Relaxed point defects in K2SiO3 (Cmce)

Each is one defect in a periodic cell, named by the atoms that it adds and removes. Nearby atoms may have rearranged, and its site needn't be the most stable one. Unless it was free, the lattice is the bulk crystal's, which may come from another functional.

One interstitial He atom (HeK8O12Si4), relaxed in r2SCAN with the lattice free:
25
Lattice="5.3446 0.0004 -0.0073 -2.6727 -5.7562 0.0029 -10.6731 -11.5142 -12.4195" pbc="T T T"
K -8.006 -15.745 -11.482
O -10.677 -15.277 -11.488
K -7.993 -12.14 -10.755
O -5.321 -12.671 -10.639
Si -10.672 -14.236 -10.274
O -6.663 -8.824 -9.31
O -3.991 -8.813 -9.315
Si -5.326 -8.479 -8.344
O -8.005 -12.67 -7.984
K -5.332 -12.138 -7.869
K -2.647 -9.987 -7.143
O -5.32 -9.52 -7.129
K -5.332 -7.262 -5.287
O -2.681 -7.702 -5.248
K -2.596 -5.029 -4.637
O 0.066 -4.587 -4.533
Si -2.649 -8.804 -4.085
O -3.993 -8.613 -3.093
O -1.321 -8.471 -3.105
He -3.996 -6.276 -3.098
Si 2.674 -3.048 -2.12
O -2.715 -4.587 -1.668
K -0.054 -5.029 -1.563
O 2.7 -1.946 -0.957
K 0.009 -1.505 -0.913
